Relaxed structures from a DFT study of interstitial C at the coincidence interface of Pnma NiSi(010) with two sheets of graphene

They can include metastable forms and reference structures, such as a clean host or a free molecule. Learned potentials proposed many of the starting structures, and made any amorphous part.

A slab (C84Ni65Si65), relaxed in r2SCAN+rVV10 with the first 58 atoms held:
214
Lattice="5.0979 5.5565 0 -10.1958 11.1131 0 0 0 31.92" pbc="T T F"
C -0.594 2.065 9.863
C 0.781 2.507 9.867
C -1.647 3.036 9.866
C 1.106 3.917 9.866
C -1.322 4.446 9.875
C 2.48 4.359 9.868
C 0.053 4.889 9.871
C -3.749 4.976 9.891
C -2.375 5.417 9.891
C 2.805 5.77 9.868
C -4.802 5.947 9.9
C 4.179 6.213 9.862
C 0.378 6.3 9.873
C 1.752 6.742 9.866
C -2.049 6.828 9.9
C -0.675 7.27 9.892
C -4.477 7.357 9.908
C -3.103 7.799 9.903
C -6.905 7.886 9.902
C 2.077 8.152 9.867
C -5.531 8.328 9.909
C -0.35 8.68 9.893
C -7.959 8.858 9.888
C 1.024 9.122 9.882
C -2.778 9.209 9.908
C -5.206 9.739 9.904
C -1.403 9.651 9.904
C -3.831 10.181 9.909
C -7.634 10.268 9.876
C -6.26 10.71 9.884
C -1.078 11.061 9.904
C -8.687 11.239 9.863
C -3.506 11.59 9.909
C -2.132 12.033 9.91
C -5.935 12.12 9.878
C -8.362 12.648 9.864
C -4.56 12.562 9.895
C -6.988 13.09 9.866
C -4.235 13.972 9.882
C -6.663 14.5 9.867
C -5.289 14.943 9.87
C -4.963 16.354 9.863
Si -2.741 3.088 13.341
Si 2.358 3.109 13.333
Si -0.199 5.089 13.341
Si -2.754 8.647 13.346
Si -7.851 8.66 13.332
Si -5.306 10.656 13.338
Si -0.206 10.655 13.345
Si -5.287 16.213 13.329
Ni 0.627 1.664 13.402
Ni -1.927 6.532 13.411
Ni 3.173 6.527 13.409
Ni -4.482 7.213 13.417
Ni 0.625 7.204 13.419
Ni -7.029 12.102 13.413
Ni -1.935 12.096 13.412
Ni -4.481 12.772 13.406
C 0.438 1.081 6.5
C 0.764 2.489 6.5
C 2.138 2.933 6.5
C -1.664 3.018 6.503
C -0.29 3.462 6.501
C -2.717 3.991 6.508
C 2.463 4.341 6.5
C 3.837 4.785 6.5
C 0.035 4.87 6.503
C 1.409 5.314 6.501
C -2.392 5.4 6.511
C -1.018 5.843 6.508
C -4.819 5.929 6.518
C 4.162 6.193 6.5
C -3.446 6.373 6.516
C 1.735 6.722 6.503
C -5.873 6.902 6.519
C 3.108 7.166 6.501
C -0.693 7.252 6.511
C 0.681 7.696 6.508
C -3.12 7.781 6.518
C -1.746 8.225 6.516
C -5.548 8.31 6.518
C -7.975 8.84 6.512
C -4.174 8.754 6.519
C 1.007 9.104 6.511
C -6.601 9.284 6.514
C -1.421 9.633 6.518
C -0.047 10.077 6.516
C -3.848 10.163 6.519
C -2.475 10.607 6.519
C -6.276 10.692 6.511
C -4.902 11.136 6.514
C -8.704 11.221 6.503
C -7.33 11.665 6.505
C -2.149 12.015 6.518
C -4.577 12.544 6.512
C -3.203 12.988 6.514
C -7.005 13.073 6.503
C -5.631 13.517 6.506
C -5.305 14.925 6.504
C -3.931 15.369 6.506
Si -0.929 2.232 14.947
Si -3.486 5.944 14.944
Si -6.044 7.806 14.944
Si -0.936 7.795 14.945
Si -3.491 11.514 14.947
Si -6.035 13.361 14.948
Ni 0.73 3.763 14.956
Ni -1.823 4.418 14.961
Ni 3.283 4.428 14.96
Si 1.618 5.944 14.951
Ni -4.379 9.328 14.953
Ni 0.728 9.318 14.953
Ni -6.929 9.989 14.955
Ni -1.83 9.982 14.956
Si -8.587 11.522 14.952
Ni -4.372 14.889 14.956
Ni 0.646 1.665 16.649
Si -2.769 3.154 16.609
Si 2.327 3.178 16.618
Si -0.218 5.012 16.616
Ni -1.902 6.523 16.631
Ni 3.2 6.528 16.646
Ni -4.461 7.212 16.634
Ni 0.646 7.205 16.639
Si -7.878 8.736 16.613
Si -2.778 8.712 16.599
Si -5.331 10.593 16.604
Si -0.23 10.579 16.601
Ni -7.004 12.101 16.647
Ni -1.907 12.095 16.635
Ni -4.458 12.783 16.641
Si -5.314 16.142 16.619
Si -0.948 2.243 18.304
Ni 0.736 3.752 18.305
Ni -1.82 4.421 18.281
Ni 3.288 4.44 18.302
Si -3.511 5.92 18.269
Si 1.599 5.935 18.295
Si -6.062 7.824 18.277
Si -0.961 7.798 18.279
Ni -4.372 9.321 18.27
Ni 0.727 9.301 18.275
Ni -6.92 10.006 18.289
Ni -1.827 9.985 18.267
Si -8.601 11.517 18.31
Si -3.508 11.502 18.279
Si -6.053 13.378 18.297
Ni -4.364 14.888 18.301
Si -2.777 3.154 19.947
Ni -1.927 6.513 19.923
Ni -4.468 7.201 19.918
Ni 0.632 7.203 19.937
Si -2.788 8.697 19.914
Si -5.314 10.601 19.941
Si -0.239 10.571 19.93
Ni -1.912 12.1 19.917
Ni -4.453 12.789 19.936
Ni 0.648 1.663 19.983
Si 2.341 3.18 19.979
Si -0.235 5.018 19.954
Ni 3.196 6.534 19.966
Si -7.866 8.743 19.963
Ni -6.996 12.113 19.966
Si -5.317 16.146 19.982
Ni -1.86 9.97 21.548
Ni 0.727 3.748 21.604
Ni -1.851 4.423 21.607
Si -3.546 5.928 21.614
Si 1.603 5.964 21.626
Si -6.027 7.83 21.576
Si -0.995 7.773 21.6
Ni -4.361 9.325 21.597
Ni 0.707 9.281 21.585
Ni -6.892 10.025 21.615
Si -3.497 11.535 21.622
Ni -4.359 14.897 21.633
Si -0.975 2.244 21.666
Ni 3.274 4.454 21.658
Si -8.576 11.528 21.669
Si -6.013 13.363 21.658
Si -0.229 5.039 23.235
Ni -1.976 6.5 23.245
Ni 0.598 7.228 23.228
Si -2.781 8.664 23.239
Si -0.382 10.497 23.186
Ni -1.9 12.157 23.173
Ni 0.644 1.644 23.334
Si 2.315 3.156 23.309
Ni -4.481 7.149 23.327
Si -7.826 8.737 23.29
Si -5.261 10.594 23.282
Ni -6.955 12.118 23.335
Ni -4.406 12.799 23.28
Si -5.342 16.168 23.326
Si -2.844 3.252 23.374
Ni 3.154 6.613 23.366
Ni 0.753 3.779 24.803
Ni 3.234 4.52 24.806
Ni 0.435 9.204 24.793
Ni -4.295 14.885 24.818
Si -0.995 2.421 24.91
Ni -1.726 4.609 24.892
Si -3.63 5.714 24.934
Ni -4.191 9.378 24.876
Ni -6.847 9.981 24.856
Si -8.575 11.42 24.935
Si 1.464 5.92 24.993
Si -6.008 7.938 25.007
Si -6.121 13.6 24.984
Si -3.061 11.464 25.097
Si -0.737 6.992 25.202
Ni -0.796 11.303 25.294
Ni -5.204 11.667 25.322
Si -1.829 9.233 25.429

A slab (C85Ni65Si65), relaxed in r2SCAN+rVV10 with the first 58 atoms held:
215
Lattice="5.0979 5.5565 0 -10.1958 11.1131 0 0 0 31.92" pbc="T T F"
C -0.594 2.065 9.863
C 0.781 2.507 9.867
C -1.647 3.036 9.866
C 1.106 3.917 9.866
C -1.322 4.446 9.875
C 2.48 4.359 9.868
C 0.053 4.889 9.871
C -3.749 4.976 9.891
C -2.375 5.417 9.891
C 2.805 5.77 9.868
C -4.802 5.947 9.9
C 4.179 6.213 9.862
C 0.378 6.3 9.873
C 1.752 6.742 9.866
C -2.049 6.828 9.9
C -0.675 7.27 9.892
C -4.477 7.357 9.908
C -3.103 7.799 9.903
C -6.905 7.886 9.902
C 2.077 8.152 9.867
C -5.531 8.328 9.909
C -0.35 8.68 9.893
C -7.959 8.858 9.888
C 1.024 9.122 9.882
C -2.778 9.209 9.908
C -5.206 9.739 9.904
C -1.403 9.651 9.904
C -3.831 10.181 9.909
C -7.634 10.268 9.876
C -6.26 10.71 9.884
C -1.078 11.061 9.904
C -8.687 11.239 9.863
C -3.506 11.59 9.909
C -2.132 12.033 9.91
C -5.935 12.12 9.878
C -8.362 12.648 9.864
C -4.56 12.562 9.895
C -6.988 13.09 9.866
C -4.235 13.972 9.882
C -6.663 14.5 9.867
C -5.289 14.943 9.87
C -4.963 16.354 9.863
Si -2.741 3.088 13.341
Si 2.358 3.109 13.333
Si -0.199 5.089 13.341
Si -2.754 8.647 13.346
Si -7.851 8.66 13.332
Si -5.306 10.656 13.338
Si -0.206 10.655 13.345
Si -5.287 16.213 13.329
Ni 0.627 1.664 13.402
Ni -1.927 6.532 13.411
Ni 3.173 6.527 13.409
Ni -4.482 7.213 13.417
Ni 0.625 7.204 13.419
Ni -7.029 12.102 13.413
Ni -1.935 12.096 13.412
Ni -4.481 12.772 13.406
C -4.892 11.054 5.561
C 0.45 0.994 6.442
C 2.152 2.844 6.437
C 3.85 4.701 6.443
C -3.432 6.289 6.448
C -5.866 6.821 6.417
C -4.493 7.275 6.426
C -6.932 7.806 6.402
C -1.725 8.13 6.449
C -4.143 8.667 6.412
C -2.776 9.1 6.426
C -6.618 9.208 6.399
C -5.201 9.716 6.387
C -0.037 9.989 6.448
C -7.661 10.169 6.409
C -2.46 10.502 6.412
C -1.105 10.967 6.426
C -3.588 11.473 6.388
C -7.333 11.566 6.407
C -5.893 11.975 6.386
C -8.36 12.538 6.428
C -3.203 12.931 6.4
C -5.608 13.448 6.407
C -4.246 13.892 6.41
C -6.659 14.393 6.428
C -3.931 15.294 6.421
C -4.979 16.261 6.436
C -0.599 1.964 6.456
C -0.275 3.373 6.46
C 1.105 3.81 6.454
C -2.705 3.905 6.464
C -1.328 4.343 6.465
C -3.761 4.879 6.456
C 1.424 5.226 6.46
C 2.798 5.668 6.457
C -1.003 5.752 6.464
C 0.373 6.195 6.465
C -2.058 6.723 6.456
C 3.124 7.078 6.462
C 0.699 7.607 6.464
C 2.07 8.051 6.465
C -0.355 8.581 6.456
C -4.894 11.054 7.115
Si -0.929 2.232 14.947
Si -3.485 5.944 14.945
Si -6.044 7.806 14.944
Si -0.936 7.795 14.945
Si -3.491 11.515 14.947
Si -6.035 13.361 14.948
Ni 0.731 3.763 14.956
Ni -1.822 4.418 14.961
Ni 3.283 4.428 14.96
Si 1.618 5.945 14.951
Ni -4.379 9.329 14.953
Ni 0.728 9.318 14.954
Ni -6.929 9.99 14.956
Ni -1.83 9.982 14.956
Si -8.587 11.522 14.952
Ni -4.372 14.89 14.956
Ni 0.647 1.666 16.65
Si -2.769 3.154 16.609
Si 2.327 3.178 16.619
Si -0.218 5.013 16.616
Ni -1.902 6.523 16.632
Ni 3.2 6.529 16.646
Ni -4.461 7.213 16.634
Ni 0.646 7.206 16.639
Si -7.877 8.737 16.613
Si -2.777 8.713 16.599
Si -5.33 10.593 16.604
Si -0.229 10.579 16.602
Ni -7.003 12.102 16.648
Ni -1.907 12.095 16.635
Ni -4.458 12.784 16.641
Si -5.314 16.142 16.62
Si -0.947 2.244 18.304
Ni 0.737 3.753 18.305
Ni -1.819 4.422 18.282
Ni 3.288 4.441 18.302
Si -3.511 5.921 18.27
Si 1.6 5.936 18.295
Si -6.062 7.825 18.277
Si -0.96 7.799 18.279
Ni -4.371 9.322 18.271
Ni 0.728 9.302 18.276
Ni -6.919 10.007 18.29
Ni -1.827 9.986 18.268
Si -8.6 11.518 18.311
Si -3.507 11.503 18.279
Si -6.053 13.379 18.297
Ni -4.364 14.889 18.302
Si -2.776 3.155 19.947
Ni -1.926 6.514 19.924
Ni -4.467 7.202 19.919
Ni 0.633 7.204 19.938
Si -2.788 8.698 19.915
Si -5.313 10.601 19.941
Si -0.238 10.572 19.93
Ni -1.911 12.1 19.918
Ni -4.452 12.789 19.937
Ni 0.649 1.664 19.984
Si 2.341 3.18 19.98
Si -0.234 5.018 19.955
Ni 3.196 6.535 19.966
Si -7.865 8.743 19.964
Ni -6.995 12.114 19.968
Si -5.316 16.147 19.982
Ni -1.859 9.97 21.549
Ni 0.728 3.749 21.605
Ni -1.85 4.423 21.608
Si -3.545 5.929 21.614
Si 1.604 5.965 21.627
Si -6.026 7.831 21.577
Si -0.994 7.774 21.601
Ni -4.36 9.326 21.598
Ni 0.708 9.281 21.585
Ni -6.891 10.025 21.615
Si -3.496 11.536 21.623
Ni -4.358 14.898 21.634
Si -0.974 2.245 21.667
Ni 3.275 4.455 21.659
Si -8.575 11.529 21.669
Si -6.012 13.363 21.659
Si -0.227 5.041 23.235
Ni -1.975 6.5 23.246
Ni 0.6 7.229 23.229
Si -2.78 8.665 23.24
Si -0.38 10.498 23.186
Ni -1.9 12.158 23.174
Ni 0.645 1.646 23.335
Si 2.317 3.157 23.31
Ni -4.481 7.149 23.328
Si -7.825 8.737 23.29
Si -5.26 10.593 23.283
Ni -6.954 12.119 23.335
Ni -4.405 12.8 23.283
Si -5.341 16.171 23.326
Si -2.844 3.254 23.376
Ni 3.155 6.615 23.368
Ni 0.755 3.78 24.804
Ni 3.237 4.52 24.806
Ni 0.432 9.203 24.794
Ni -4.294 14.887 24.818
Si -0.994 2.424 24.91
Ni -1.723 4.612 24.893
Si -3.63 5.712 24.936
Ni -4.19 9.377 24.876
Ni -6.847 9.98 24.856
Si -8.573 11.422 24.936
Si 1.467 5.921 24.995
Si -6.007 7.938 25.009
Si -6.117 13.6 24.983
Si -3.061 11.464 25.097
Si -0.736 6.992 25.202
Ni -0.796 11.302 25.295
Ni -5.205 11.665 25.323
Si -1.831 9.233 25.433

A slab (C84Ni65Si65), relaxed in r2SCAN+rVV10 with the first 58 atoms held:
214
Lattice="5.0979 5.5565 0 -10.1958 11.1131 0 0 0 31.92" pbc="T T F"
C -0.594 2.065 9.863
C 0.781 2.507 9.867
C -1.647 3.036 9.866
C 1.106 3.917 9.866
C -1.322 4.446 9.875
C 2.48 4.359 9.868
C 0.053 4.889 9.871
C -3.749 4.976 9.891
C -2.375 5.417 9.891
C 2.805 5.77 9.868
C -4.802 5.947 9.9
C 4.179 6.213 9.862
C 0.378 6.3 9.873
C 1.752 6.742 9.866
C -2.049 6.828 9.9
C -0.675 7.27 9.892
C -4.477 7.357 9.908
C -3.103 7.799 9.903
C -6.905 7.886 9.902
C 2.077 8.152 9.867
C -5.531 8.328 9.909
C -0.35 8.68 9.893
C -7.959 8.858 9.888
C 1.024 9.122 9.882
C -2.778 9.209 9.908
C -5.206 9.739 9.904
C -1.403 9.651 9.904
C -3.831 10.181 9.909
C -7.634 10.268 9.876
C -6.26 10.71 9.884
C -1.078 11.061 9.904
C -8.687 11.239 9.863
C -3.506 11.59 9.909
C -2.132 12.033 9.91
C -5.935 12.12 9.878
C -8.362 12.648 9.864
C -4.56 12.562 9.895
C -6.988 13.09 9.866
C -4.235 13.972 9.882
C -6.663 14.5 9.867
C -5.289 14.943 9.87
C -4.963 16.354 9.863
Si -2.741 3.088 13.341
Si 2.358 3.109 13.333
Si -0.199 5.089 13.341
Si -2.754 8.647 13.346
Si -7.851 8.66 13.332
Si -5.306 10.656 13.338
Si -0.206 10.655 13.345
Si -5.287 16.213 13.329
Ni 0.627 1.664 13.402
Ni -1.927 6.532 13.411
Ni 3.173 6.527 13.409
Ni -4.482 7.213 13.417
Ni 0.625 7.204 13.419
Ni -7.029 12.102 13.413
Ni -1.935 12.096 13.412
Ni -4.481 12.772 13.406
C 0.426 1.056 6.503
C -0.628 2.029 6.503
C 2.125 2.908 6.503
C -0.302 3.438 6.504
C 1.071 3.882 6.503
C -2.73 3.967 6.51
C -1.356 4.411 6.508
C 3.824 4.761 6.503
C -3.784 4.94 6.516
C 1.397 5.29 6.504
C 2.771 5.734 6.503
C -1.031 5.819 6.511
C -3.458 6.348 6.518
C 0.343 6.263 6.508
C -2.084 6.792 6.516
C -5.886 6.878 6.521
C 3.096 7.142 6.504
C -4.512 7.321 6.521
C 0.669 7.671 6.51
C -6.939 7.851 6.519
C 2.042 8.115 6.508
C -1.759 8.2 6.519
C -0.385 8.644 6.516
C -4.187 8.73 6.522
C -2.813 9.173 6.522
C -6.614 9.259 6.517
C -5.24 9.703 6.52
C -0.06 10.053 6.518
C -7.668 10.232 6.512
C -2.487 10.582 6.522
C -1.113 11.026 6.521
C -4.915 11.111 6.517
C -7.342 11.64 6.509
C -3.541 11.555 6.52
C -5.968 12.084 6.512
C -8.396 12.613 6.505
C -3.216 12.963 6.517
C -5.643 13.492 6.509
C -4.269 13.936 6.512
C -6.697 14.465 6.505
C -3.944 15.345 6.509
C -4.997 16.318 6.505
Si -0.929 2.231 14.947
Si -3.486 5.944 14.945
Si -6.044 7.805 14.945
Si -0.935 7.795 14.945
Si -3.491 11.514 14.947
Si -6.035 13.361 14.949
Ni 0.73 3.763 14.956
Ni -1.822 4.417 14.961
Ni 3.283 4.428 14.961
Si 1.618 5.944 14.951
Ni -4.38 9.328 14.954
Ni 0.728 9.318 14.954
Ni -6.929 9.989 14.956
Ni -1.83 9.982 14.956
Si -8.587 11.522 14.952
Ni -4.372 14.889 14.956
Ni 0.647 1.665 16.65
Si -2.769 3.154 16.609
Si 2.327 3.177 16.619
Si -0.218 5.012 16.616
Ni -1.902 6.522 16.632
Ni 3.2 6.528 16.646
Ni -4.461 7.212 16.634
Ni 0.646 7.205 16.639
Si -7.878 8.736 16.613
Si -2.778 8.712 16.599
Si -5.331 10.592 16.605
Si -0.229 10.578 16.602
Ni -7.003 12.101 16.648
Ni -1.907 12.095 16.635
Ni -4.458 12.783 16.641
Si -5.314 16.141 16.62
Si -0.947 2.243 18.304
Ni 0.737 3.752 18.305
Ni -1.82 4.421 18.282
Ni 3.288 4.44 18.302
Si -3.511 5.92 18.27
Si 1.6 5.935 18.295
Si -6.062 7.824 18.278
Si -0.96 7.798 18.279
Ni -4.371 9.321 18.271
Ni 0.728 9.301 18.276
Ni -6.919 10.006 18.29
Ni -1.827 9.985 18.268
Si -8.6 11.517 18.311
Si -3.507 11.502 18.279
Si -6.053 13.378 18.298
Ni -4.364 14.888 18.302
Si -2.776 3.153 19.947
Ni -1.926 6.513 19.924
Ni -4.467 7.2 19.919
Ni 0.633 7.203 19.938
Si -2.788 8.697 19.915
Si -5.313 10.6 19.942
Si -0.238 10.571 19.93
Ni -1.911 12.099 19.918
Ni -4.452 12.788 19.937
Ni 0.648 1.663 19.984
Si 2.341 3.179 19.98
Si -0.234 5.017 19.955
Ni 3.196 6.533 19.966
Si -7.866 8.742 19.964
Ni -6.996 12.113 19.968
Si -5.316 16.146 19.983
Ni -1.859 9.969 21.549
Ni 0.728 3.747 21.605
Ni -1.85 4.422 21.608
Si -3.545 5.927 21.614
Si 1.604 5.963 21.627
Si -6.026 7.829 21.577
Si -0.994 7.772 21.601
Ni -4.36 9.324 21.597
Ni 0.708 9.28 21.585
Ni -6.892 10.024 21.615
Si -3.496 11.534 21.622
Ni -4.359 14.896 21.634
Si -0.974 2.244 21.667
Ni 3.275 4.454 21.659
Si -8.575 11.527 21.669
Si -6.012 13.362 21.659
Si -0.227 5.039 23.235
Ni -1.975 6.499 23.246
Ni 0.6 7.227 23.229
Si -2.78 8.663 23.239
Si -0.38 10.497 23.186
Ni -1.9 12.156 23.174
Ni 0.645 1.645 23.335
Si 2.316 3.155 23.31
Ni -4.481 7.148 23.328
Si -7.825 8.735 23.29
Si -5.26 10.592 23.283
Ni -6.954 12.117 23.335
Ni -4.405 12.798 23.282
Si -5.341 16.169 23.326
Si -2.844 3.253 23.376
Ni 3.155 6.613 23.368
Ni 0.755 3.779 24.804
Ni 3.237 4.518 24.806
Ni 0.431 9.201 24.794
Ni -4.295 14.886 24.818
Si -0.994 2.422 24.91
Ni -1.724 4.61 24.893
Si -3.631 5.71 24.936
Ni -4.19 9.375 24.876
Ni -6.847 9.979 24.856
Si -8.573 11.42 24.935
Si 1.467 5.92 24.995
Si -6.007 7.936 25.008
Si -6.117 13.598 24.983
Si -3.062 11.462 25.097
Si -0.736 6.99 25.202
Ni -0.796 11.3 25.295
Ni -5.205 11.663 25.323
Si -1.832 9.231 25.432
